Relaxed structures: I41/amd YSi2(001) on Pnma Sb2Se3(100)

3 cells of YSi2(001) on 1 of Sb2Se3(100), with [010] along [010]; the film is strained by +1.0% and −1.9% in the plane and +0.9% along its normal. The learned potential PET-MAD placed the film on the substrate, for up to three pairs of terminations. DFT then relaxed up to 6 Å on each side of the interface, with the rest of the substrate held and the rest of the film rigid, and the same atoms of each slab alone.

The strained slab of I41/amd YSi2(001) alone (24 Si and 12 Y atoms), relaxed in r2SCAN+rVV10:
36
Lattice="3.9915 0 0 0 11.6356 0 0 0 26.88" pbc="T T F"
Si 2.904 3.851 6.911
Si 2.904 7.729 6.911
Si 2.904 11.608 6.911
Y 0.908 1.912 8.026
Y 0.908 5.791 8.028
Y 0.908 9.669 8.027
Si 2.903 3.852 9.187
Si 2.904 7.731 9.187
Si 2.903 11.609 9.187
Si 2.904 1.913 10.486
Si 2.904 5.792 10.486
Si 2.904 9.67 10.486
Y 0.908 3.854 11.682
Y 0.908 7.732 11.682
Y 0.908 11.611 11.682
Si 2.903 1.915 12.819
Si 2.903 5.793 12.819
Si 2.903 9.672 12.819
Si 0.908 1.915 14.052
Si 0.908 5.794 14.052
Si 0.908 9.672 14.052
Y 2.904 3.853 15.189
Y 2.904 7.732 15.189
Y 2.904 11.61 15.189
Si 0.911 1.912 16.367
Si 0.911 5.791 16.367
Si 0.911 9.669 16.367
Si 0.911 3.852 17.653
Si 0.911 7.731 17.653
Si 0.911 11.609 17.653
Y 2.908 1.913 18.824
Y 2.908 5.791 18.824
Y 2.908 9.67 18.824
Si 0.911 3.848 19.943
Si 0.911 7.727 19.943
Si 0.911 11.605 19.943
